Relaxed structures from a DFT study of MeOH adsorbed on bare NiSi(010), in the setting Pnma, whose b is the shortest axis

They can include metastable forms and reference structures, such as a clean host or a free molecule. Learned potentials proposed many of the starting structures, and made any amorphous part.

A slab (CH4Ni40OSi40), relaxed in r2SCAN+rVV10 with the first 32 atoms held:
86
Lattice="10.1792 0 0 0 11.0949 0 0 0 24" pbc="T T F"
Si 4.181 0.468 5
Si 9.271 0.468 5
Si 1.636 2.305 5
Si 6.726 2.305 5
Ni 5.048 3.819 5
Ni 10.138 3.819 5
Ni 2.503 4.502 5
Ni 7.593 4.502 5
Si 4.181 6.016 5
Si 9.271 6.016 5
Si 1.636 7.853 5
Si 6.726 7.853 5
Ni 5.048 9.367 5
Ni 10.138 9.367 5
Ni 2.503 10.049 5
Ni 7.593 10.049 5
Ni 2.586 1.046 6.674
Ni 7.676 1.046 6.674
Ni 0.041 1.728 6.674
Ni 5.131 1.728 6.674
Si 3.453 3.242 6.674
Si 8.543 3.242 6.674
Si 0.908 5.079 6.674
Si 5.998 5.079 6.674
Ni 2.586 6.593 6.674
Ni 7.676 6.593 6.674
Ni 0.041 7.276 6.674
Ni 5.131 7.276 6.674
Si 3.453 8.79 6.674
Si 8.543 8.79 6.674
Si 0.908 10.627 6.674
Si 5.998 10.627 6.674
Si 4.179 5.863 8.207
Si 9.272 5.852 8.202
Si 1.638 8.01 8.21
Si 6.722 8.002 8.204
Ni 2.474 4.414 8.344
Ni 5.015 9.46 8.346
Si 4.164 0.568 8.423
Si 9.248 0.558 8.399
Si 1.634 2.218 8.416
Si 6.713 2.207 8.433
Ni 5.027 3.732 8.379
Ni 10.121 3.729 8.361
Ni 7.56 4.407 8.352
Ni 10.109 9.467 8.386
Ni 2.485 10.142 8.372
Ni 7.572 10.138 8.386
Ni 0.045 7.242 9.648
Ni 2.586 6.613 9.655
Ni 7.674 6.594 9.651
Ni 5.131 7.258 9.654
Si 0.902 5.134 9.928
Si 5.974 5.148 9.926
Si 3.433 8.717 9.923
Si 8.509 8.684 9.91
Ni 2.543 1.11 10.241
Ni 0.005 1.698 10.157
Ni 5.08 1.686 10.239
Si 3.445 3.323 10.176
Si 8.582 3.325 10.165
Si 0.937 10.586 10.183
Si 6.016 10.568 10.159
Ni 7.638 1.105 10.268
Ni 7.558 4.924 11.539
Ni 5.022 8.952 11.521
Ni 10.089 8.95 11.489
Si 4.129 0.031 11.644
Si 9.213 0.039 11.621
Si 6.677 2.747 11.638
Ni 4.966 4.158 11.598
Ni 10.076 4.169 11.616
Ni 2.466 4.958 11.561
Si 4.287 6.392 11.601
Si 9.372 6.387 11.603
Si 1.712 7.475 11.597
Si 6.813 7.459 11.606
Ni 2.428 9.699 11.604
Ni 7.515 9.688 11.589
Si 1.613 2.762 11.718
H 0.062 1.665 13.008
O 9.705 0.839 13.226
H 1.202 10.952 14
C 0.174 0.079 14.29
H 9.785 10.255 14.4
H 0.131 0.685 15.192

A slab (CH4Ni40OSi40), relaxed in r2SCAN+rVV10 with the first 32 atoms held:
86
Lattice="10.1792 0 0 0 11.0949 0 0 0 24" pbc="T T F"
Si 4.181 0.468 5
Si 9.271 0.468 5
Si 1.636 2.305 5
Si 6.726 2.305 5
Ni 5.048 3.819 5
Ni 10.138 3.819 5
Ni 2.503 4.502 5
Ni 7.593 4.502 5
Si 4.181 6.016 5
Si 9.271 6.016 5
Si 1.636 7.853 5
Si 6.726 7.853 5
Ni 5.048 9.367 5
Ni 10.138 9.367 5
Ni 2.503 10.049 5
Ni 7.593 10.049 5
Ni 2.586 1.046 6.674
Ni 7.676 1.046 6.674
Ni 0.041 1.728 6.674
Ni 5.131 1.728 6.674
Si 3.453 3.242 6.674
Si 8.543 3.242 6.674
Si 0.908 5.079 6.674
Si 5.998 5.079 6.674
Ni 2.586 6.593 6.674
Ni 7.676 6.593 6.674
Ni 0.041 7.276 6.674
Ni 5.131 7.276 6.674
Si 3.453 8.79 6.674
Si 8.543 8.79 6.674
Si 0.908 10.627 6.674
Si 5.998 10.627 6.674
Si 4.184 5.86 8.212
Si 9.267 5.871 8.207
Si 1.636 8.014 8.204
Si 6.726 8.002 8.21
Ni 7.559 4.413 8.345
Ni 5.02 9.451 8.344
Ni 10.105 9.46 8.348
Si 4.179 0.553 8.415
Si 9.257 0.564 8.43
Si 1.614 2.217 8.4
Si 6.709 2.208 8.42
Ni 5.03 3.729 8.37
Ni 10.117 3.734 8.387
Ni 2.476 4.401 8.388
Ni 2.486 10.139 8.367
Ni 7.573 10.134 8.373
Ni 2.591 6.625 9.65
Ni 7.676 6.612 9.664
Ni 0.04 7.277 9.659
Ni 5.133 7.255 9.661
Si 5.979 5.149 9.928
Si 0.876 5.186 9.911
Si 3.446 8.732 9.928
Si 8.521 8.727 9.931
Ni 2.548 1.078 10.165
Ni 7.626 1.087 10.23
Ni 5.091 1.663 10.236
Si 3.488 3.286 10.189
Si 8.554 3.3 10.155
Si 0.932 10.548 10.165
Si 6.004 10.542 10.171
Ni 10.177 1.671 10.261
Ni 2.454 4.916 11.491
Ni 7.569 4.911 11.527
Ni 10.101 8.95 11.549
Si 1.577 2.73 11.61
Si 6.677 2.735 11.647
Ni 4.978 4.17 11.613
Ni 10.059 4.171 11.583
Si 4.256 6.391 11.6
Si 9.361 6.402 11.609
Si 1.739 7.494 11.601
Si 6.831 7.479 11.607
Ni 5.014 8.919 11.558
Ni 2.436 9.713 11.61
Ni 7.515 9.711 11.606
Si 4.153 0.012 11.686
Si 9.22 0.038 11.657
H 2.474 1.052 13.061
O 2.047 1.94 13.226
H 0.343 1.226 14.202
C 1.145 1.945 14.369
H 0.748 2.955 14.435
H 1.732 1.7 15.251

A slab (CH4Ni40OSi40), relaxed in r2SCAN+rVV10 with the first 32 atoms held:
86
Lattice="10.1792 0 0 0 11.0949 0 0 0 24" pbc="T T F"
Si 4.181 0.468 5
Si 9.271 0.468 5
Si 1.636 2.305 5
Si 6.726 2.305 5
Ni 5.048 3.819 5
Ni 10.138 3.819 5
Ni 2.503 4.502 5
Ni 7.593 4.502 5
Si 4.181 6.016 5
Si 9.271 6.016 5
Si 1.636 7.853 5
Si 6.726 7.853 5
Ni 5.048 9.367 5
Ni 10.138 9.367 5
Ni 2.503 10.049 5
Ni 7.593 10.049 5
Ni 2.586 1.046 6.674
Ni 7.676 1.046 6.674
Ni 0.041 1.728 6.674
Ni 5.131 1.728 6.674
Si 3.453 3.242 6.674
Si 8.543 3.242 6.674
Si 0.908 5.079 6.674
Si 5.998 5.079 6.674
Ni 2.586 6.593 6.674
Ni 7.676 6.593 6.674
Ni 0.041 7.276 6.674
Ni 5.131 7.276 6.674
Si 3.453 8.79 6.674
Si 8.543 8.79 6.674
Si 0.908 10.627 6.674
Si 5.998 10.627 6.674
Si 4.185 5.862 8.203
Si 9.271 5.859 8.204
Si 1.638 8.011 8.205
Si 6.716 8.01 8.208
Ni 2.473 4.414 8.341
Si 4.16 0.565 8.415
Si 9.266 0.563 8.423
Si 1.622 2.212 8.416
Si 6.715 2.21 8.42
Ni 5.033 3.732 8.374
Ni 10.119 3.73 8.369
Ni 7.564 4.41 8.358
Ni 5.005 9.466 8.378
Ni 10.114 9.461 8.363
Ni 2.483 10.137 8.363
Ni 7.578 10.14 8.358
Ni 2.586 6.608 9.641
Ni 0.04 7.253 9.649
Ni 7.674 6.613 9.652
Ni 5.11 7.269 9.659
Si 0.893 5.145 9.923
Si 5.972 5.165 9.922
Si 8.514 8.716 9.914
Si 3.377 8.731 9.979
Ni 2.549 1.11 10.228
Ni 7.644 1.096 10.234
Ni 0.011 1.666 10.242
Ni 5.088 1.683 10.224
Si 3.474 3.33 10.159
Si 8.584 3.312 10.168
Si 0.991 10.521 10.197
Si 6.067 10.547 10.159
Ni 2.468 4.943 11.546
Ni 7.557 4.928 11.527
Ni 10.091 8.921 11.521
Ni 5.029 8.95 11.519
Si 9.233 0.014 11.63
Si 1.598 2.754 11.649
Si 6.683 2.752 11.624
Ni 4.975 4.17 11.599
Ni 10.069 4.175 11.612
Si 4.285 6.397 11.613
Si 9.357 6.398 11.603
Si 1.693 7.403 11.582
Si 6.82 7.463 11.607
Ni 7.531 9.682 11.622
Si 4.141 11.09 11.557
Ni 2.425 9.637 11.771
H 0.928 10.286 13.671
O 1.898 10.259 13.7
H 1.901 8.406 14.675
H 3.4 9.358 14.733
C 2.315 9.41 14.785
H 2.009 9.85 15.736

A slab (CH4Ni40OSi40), relaxed in rev-vdW-DF2 with the first 32 atoms held:
86
Lattice="10.2708 0 0 0 11.1947 0 0 0 24.216" pbc="T T F"
Si 4.219 0.472 5.045
Si 9.354 0.472 5.045
Si 1.651 2.326 5.045
Si 6.787 2.326 5.045
Ni 5.093 3.853 5.045
Ni 10.229 3.853 5.045
Ni 2.526 4.543 5.045
Ni 7.661 4.543 5.045
Si 4.219 6.07 5.045
Si 9.354 6.07 5.045
Si 1.651 7.924 5.045
Si 6.787 7.924 5.045
Ni 5.093 9.451 5.045
Ni 10.229 9.451 5.045
Ni 2.526 10.139 5.045
Ni 7.661 10.139 5.045
Ni 2.609 1.055 6.734
Ni 7.745 1.055 6.734
Ni 0.041 1.744 6.734
Ni 5.177 1.744 6.734
Si 3.484 3.271 6.734
Si 8.62 3.271 6.734
Si 0.916 5.125 6.734
Si 6.052 5.125 6.734
Ni 2.609 6.652 6.734
Ni 7.745 6.652 6.734
Ni 0.041 7.341 6.734
Ni 5.177 7.341 6.734
Si 3.484 8.869 6.734
Si 8.62 8.869 6.734
Si 0.916 10.723 6.734
Si 6.052 10.723 6.734
Si 4.195 0.502 8.43
Si 9.322 0.506 8.434
Si 1.635 2.302 8.435
Si 6.772 2.292 8.449
Ni 5.081 3.827 8.414
Ni 10.214 3.825 8.419
Ni 2.51 4.519 8.408
Ni 7.644 4.508 8.415
Si 4.201 6.025 8.369
Si 9.337 6.019 8.369
Si 1.636 7.971 8.377
Si 6.766 7.957 8.37
Ni 5.074 9.476 8.399
Ni 2.51 10.172 8.412
Ni 7.647 10.165 8.433
Ni 10.212 9.491 8.455
Ni 7.73 6.642 9.994
Ni 2.612 6.68 9.996
Ni 0.037 7.308 9.991
Ni 5.169 7.322 9.981
Si 3.502 3.299 10.142
Si 0.935 5.146 10.066
Si 6.045 5.134 10.07
Si 8.588 8.793 10.053
Si 3.494 8.855 10.064
Si 6.047 10.712 10.13
Ni 2.604 1.098 10.167
Ni 7.719 1.091 10.216
Ni 0.021 1.723 10.151
Ni 5.154 1.718 10.156
Si 8.638 3.294 10.158
Si 0.96 10.739 10.16
Ni 2.518 4.678 11.64
Ni 10.187 9.326 11.561
Ni 5.066 9.352 11.638
Ni 7.581 9.989 11.635
Si 9.303 0.229 11.681
Si 1.686 2.553 11.748
Ni 5.041 3.963 11.676
Ni 10.209 3.955 11.662
Ni 7.617 4.639 11.657
Si 4.276 6.134 11.741
Si 9.384 6.087 11.718
Si 1.681 7.895 11.718
Ni 2.496 10.044 11.668
Si 4.218 0.302 11.766
Si 6.746 2.509 11.757
Si 6.784 7.829 11.759
H 10.265 1.845 13.159
O 9.642 1.06 13.345
H 0.835 11.108 14.333
C 10.083 0.277 14.501
H 9.389 10.629 14.585
H 10.021 0.929 15.379

A slab (CH4Ni40OSi40), relaxed in vdW-DF2 with the first 32 atoms held:
86
Lattice="10.5823 0 0 0 11.5342 0 0 0 24.9504" pbc="T T F"
Si 4.347 0.486 5.198
Si 9.638 0.486 5.198
Si 1.701 2.396 5.198
Si 6.992 2.396 5.198
Ni 5.248 3.97 5.198
Ni 10.54 3.97 5.198
Ni 2.602 4.68 5.198
Ni 7.894 4.68 5.198
Si 4.347 6.254 5.198
Si 9.638 6.254 5.198
Si 1.701 8.164 5.198
Si 6.992 8.164 5.198
Ni 5.248 9.738 5.198
Ni 10.54 9.738 5.198
Ni 2.602 10.447 5.198
Ni 7.894 10.447 5.198
Ni 2.688 1.087 6.938
Ni 7.98 1.087 6.938
Ni 0.043 1.796 6.938
Ni 5.334 1.796 6.938
Si 3.59 3.37 6.938
Si 8.881 3.37 6.938
Si 0.944 5.28 6.938
Si 6.236 5.28 6.938
Ni 2.688 6.854 6.938
Ni 7.98 6.854 6.938
Ni 0.043 7.564 6.938
Ni 5.334 7.564 6.938
Si 3.59 9.138 6.938
Si 8.881 9.138 6.938
Si 0.944 11.048 6.938
Si 6.236 11.048 6.938
Si 4.313 0.477 8.647
Si 9.592 0.481 8.645
Si 4.311 6.221 8.633
Si 9.602 6.218 8.634
Si 1.667 8.201 8.639
Si 6.952 8.184 8.636
Ni 5.248 9.772 8.649
Si 1.671 2.412 8.653
Si 6.966 2.403 8.67
Ni 5.253 3.99 8.662
Ni 10.544 3.988 8.665
Ni 2.606 4.646 8.661
Ni 7.897 4.639 8.666
Ni 10.543 9.79 8.711
Ni 2.608 10.432 8.653
Ni 7.897 10.425 8.676
Ni 2.662 6.915 10.349
Ni 7.94 6.872 10.35
Ni 5.301 7.51 10.341
Ni 2.674 1.153 10.398
Ni 0.007 1.747 10.392
Ni 5.299 1.745 10.394
Si 3.612 3.338 10.411
Si 8.909 3.34 10.421
Si 0.976 5.331 10.377
Si 6.248 5.313 10.383
Ni 0.011 7.503 10.351
Si 8.858 9.036 10.363
Si 3.618 9.098 10.378
Si 1.011 11.111 10.427
Si 6.235 11.092 10.391
Ni 7.934 1.155 10.467
Ni 10.508 9.704 11.828
Ni 5.212 4.03 11.94
Ni 10.541 4.024 11.923
Ni 2.6 4.712 11.91
Ni 7.862 4.67 11.935
Ni 5.233 9.742 11.918
Ni 2.6 10.4 11.942
Ni 7.827 10.354 11.893
Si 9.573 0.269 11.961
Si 4.338 0.357 12.103
Si 6.93 2.542 12.101
Si 1.728 2.58 12.078
Si 9.623 6.143 12.054
Si 4.352 6.186 12.064
Si 6.958 8.214 12.095
Si 1.693 8.263 12.052
H 0.017 1.794 13.64
O 9.878 1.108 13.729
H 0.41 11.251 14.875
C 10.067 0.284 14.957
H 9.208 11.155 15.003
H 10.082 0.967 15.802

A slab (CH4Ni40OSi40), relaxed in RPBE with the first 32 atoms held:
86
Lattice="10.3644 0 0 0 11.2968 0 0 0 24.4368" pbc="T T F"
Si 4.257 0.476 5.091
Si 9.44 0.476 5.091
Si 1.666 2.347 5.091
Si 6.848 2.347 5.091
Ni 5.14 3.889 5.091
Ni 10.322 3.889 5.091
Ni 2.549 4.584 5.091
Ni 7.731 4.584 5.091
Si 4.257 6.125 5.091
Si 9.44 6.125 5.091
Si 1.666 7.996 5.091
Si 6.848 7.996 5.091
Ni 5.14 9.537 5.091
Ni 10.322 9.537 5.091
Ni 2.549 10.232 5.091
Ni 7.731 10.232 5.091
Ni 2.633 1.065 6.795
Ni 7.816 1.065 6.795
Ni 0.042 1.759 6.795
Ni 5.224 1.759 6.795
Si 3.516 3.301 6.795
Si 8.699 3.301 6.795
Si 0.924 5.171 6.795
Si 6.107 5.171 6.795
Ni 2.633 6.713 6.795
Ni 7.816 6.713 6.795
Ni 0.042 7.408 6.795
Ni 5.224 7.408 6.795
Si 3.516 8.95 6.795
Si 8.699 8.95 6.795
Si 0.924 10.82 6.795
Si 6.107 10.82 6.795
Si 4.253 5.946 8.336
Si 9.44 5.94 8.335
Si 1.663 8.177 8.341
Si 6.843 8.173 8.333
Ni 5.115 3.785 8.539
Ni 10.302 3.784 8.517
Ni 2.513 4.478 8.495
Ni 7.694 4.472 8.505
Ni 5.101 9.65 8.502
Ni 10.288 9.658 8.541
Ni 2.527 10.338 8.528
Ni 7.708 10.338 8.542
Si 4.237 0.592 8.576
Si 9.415 0.585 8.557
Si 1.657 2.244 8.572
Si 6.833 2.235 8.586
Ni 2.628 6.735 9.788
Ni 7.809 6.722 9.778
Ni 0.042 7.373 9.788
Ni 5.218 7.386 9.781
Si 0.914 5.233 10.091
Si 6.08 5.251 10.087
Si 8.663 8.84 10.075
Si 3.492 8.867 10.083
Ni 2.584 1.133 10.436
Ni 5.166 1.713 10.436
Ni 10.363 1.722 10.372
Si 3.508 3.39 10.369
Si 8.746 3.397 10.359
Si 0.959 10.768 10.379
Si 6.139 10.75 10.355
Ni 7.772 1.13 10.46
Ni 7.695 5.051 11.736
Ni 5.112 9.08 11.719
Ni 10.274 9.084 11.7
Si 4.197 0 11.814
Si 9.376 0.016 11.818
Si 6.787 2.834 11.804
Ni 5.053 4.27 11.805
Ni 10.259 4.279 11.829
Ni 2.505 5.073 11.764
Si 4.364 6.538 11.785
Si 9.55 6.531 11.799
Si 1.753 7.585 11.79
Si 6.947 7.576 11.788
Ni 2.474 9.842 11.815
Ni 7.657 9.837 11.807
Si 1.63 2.83 11.903
H 0.094 1.631 13.302
O 9.837 0.873 13.524
H 0.956 11.056 14.543
C 10.304 0.138 14.708
H 9.608 10.603 14.85
H 10.268 0.826 15.561
